Relaxed surfaces of RuWPd (R-3m)

Miller indices refer to the conventional cell with roughly a = 2.7 Å, c = 40.3 Å. A slab's termination, or an adsorbate's site, needn't be the most stable one. Unless it was free, the lattice is the bulk crystal's, which may come from another functional.

A (0001) slab (2 Pd, 2 Ru and 2 W atoms), relaxed in RPBE:
6
Lattice="2.8066 0 0 -1.4033 2.4306 0 0 0 25.771" pbc="T T F"
Pd 0 0 7.391
W 1.403 0.81 9.613
Ru 0 0 11.773
Ru 1.403 0.81 13.998
W 0 0 16.158
Pd 1.403 0.81 18.38

A (0001) slab with H added as an adsorbate (1 H, 8 Pd, 8 Ru and 8 W atoms), relaxed in RPBE with the first 16 atoms held:
25
Lattice="5.6133 0 0 -2.8066 4.8612 0 0 0 25.771" pbc="T T F"
Pd 0 0 6.141
Pd 2.807 0 6.141
Pd -1.403 2.431 6.141
Pd 1.403 2.431 6.141
W 1.403 0.81 8.363
W 4.21 0.81 8.363
W 0 3.241 8.363
W 2.807 3.241 8.363
Ru 0 0 10.523
Ru 2.807 0 10.523
Ru -1.403 2.431 10.523
Ru 1.403 2.431 10.523
Ru 1.403 0.81 12.748
Ru 4.21 0.81 12.748
Ru 0 3.241 12.748
Ru 2.807 3.241 12.748
W 1.403 2.431 14.831
W -1.403 2.436 14.936
W -2.802 4.858 14.936
W -0.005 4.858 14.936
Pd 4.21 0.81 17.127
Pd 1.403 0.809 17.164
Pd -0.001 3.241 17.164
Pd 2.807 3.241 17.164
H -1.403 4.051 18.093

A (0001) slab with H added as an adsorbate (1 H, 8 Pd, 8 Ru and 8 W atoms), relaxed in RPBE with the first 16 atoms held:
25
Lattice="5.6133 0 0 -2.8066 4.8612 0 0 0 25.771" pbc="T T F"
Pd 0 0 6.141
Pd 2.807 0 6.141
Pd -1.403 2.431 6.141
Pd 1.403 2.431 6.141
W 1.403 0.81 8.363
W 4.21 0.81 8.363
W 0 3.241 8.363
W 2.807 3.241 8.363
Ru 0 0 10.523
Ru 2.807 0 10.523
Ru -1.403 2.431 10.523
Ru 1.403 2.431 10.523
Ru 1.403 0.81 12.748
Ru 4.21 0.81 12.748
Ru 0 3.241 12.748
Ru 2.807 3.241 12.748
W 2.807 0.01 14.888
W 1.412 2.426 14.888
W 4.201 2.426 14.888
W 0 0 14.96
Pd 0 3.241 17.095
Pd 1.402 0.809 17.173
Pd 4.211 0.809 17.173
Pd 2.807 3.242 17.173
H 0 0 18.103

A (0001) slab with H added as an adsorbate (1 H, 8 Pd, 8 Ru and 8 W atoms), relaxed in RPBE with the first 16 atoms held:
25
Lattice="5.6133 0 0 -2.8066 4.8612 0 0 0 25.771" pbc="T T F"
Pd 0 0 6.141
Pd 2.807 0 6.141
Pd -1.403 2.431 6.141
Pd 1.403 2.431 6.141
W 1.403 0.81 8.363
W 4.21 0.81 8.363
W 0 3.241 8.363
W 2.807 3.241 8.363
Ru 0 0 10.523
Ru 2.807 0 10.523
Ru -1.403 2.431 10.523
Ru 1.403 2.431 10.523
Ru 1.403 0.81 12.748
Ru 4.21 0.81 12.748
Ru 0 3.241 12.748
Ru 2.807 3.241 12.748
W 0.005 0.003 14.902
W 2.802 0.003 14.902
W -1.403 2.431 14.934
W 1.403 2.425 14.902
Pd 4.211 0.81 17.13
Pd 0 3.24 17.13
Pd 2.807 3.241 17.129
Pd 1.405 0.809 17.15
H 1.412 0.805 18.771

A (0001) slab with CO added as an adsorbate (1 C, 1 O, 8 Pd, 8 Ru and 8 W atoms), relaxed in RPBE with the first 16 atoms held:
26
Lattice="5.6133 0 0 -2.8066 4.8612 0 0 0 25.771" pbc="T T F"
Pd 0 0 6.141
Pd 2.807 0 6.141
Pd -1.403 2.431 6.141
Pd 1.403 2.431 6.141
W 1.403 0.81 8.363
W 4.21 0.81 8.363
W 0 3.241 8.363
W 2.807 3.241 8.363
Ru 0 0 10.523
Ru 2.807 0 10.523
Ru -1.403 2.431 10.523
Ru 1.403 2.431 10.523
Ru 1.403 0.81 12.748
Ru 4.21 0.81 12.748
Ru 0 3.241 12.748
Ru 2.807 3.241 12.748
W 0 0 14.921
W -1.401 2.432 14.903
W 1.402 2.432 14.903
W 0 4.859 14.903
Pd 1.403 0.81 17.111
Pd 4.212 0.81 17.111
Pd 2.807 3.243 17.11
Pd 0.001 3.242 17.319
C 0.015 3.241 19.255
O 0.03 3.242 20.41

A (0001) slab with CO added as an adsorbate (1 C, 1 O, 8 Pd, 8 Ru and 8 W atoms), relaxed in RPBE with the first 16 atoms held:
26
Lattice="5.6133 0 0 -2.8066 4.8612 0 0 0 25.771" pbc="T T F"
Pd 0 0 6.141
Pd 2.807 0 6.141
Pd -1.403 2.431 6.141
Pd 1.403 2.431 6.141
W 1.403 0.81 8.363
W 4.21 0.81 8.363
W 0 3.241 8.363
W 2.807 3.241 8.363
Ru 0 0 10.523
Ru 2.807 0 10.523
Ru -1.403 2.431 10.523
Ru 1.403 2.431 10.523
Ru 1.403 0.81 12.748
Ru 4.21 0.81 12.748
Ru 0 3.241 12.748
Ru 2.807 3.241 12.748
W 0.008 0.001 14.904
W -1.398 2.437 14.904
W 1.385 2.42 14.916
W -0.003 4.859 14.902
Pd 4.239 0.827 17.108
Pd 2.786 3.229 17.12
Pd 1.429 0.767 17.226
Pd -0.024 3.285 17.226
C -0.816 4.39 18.857
O -0.84 4.376 20.026
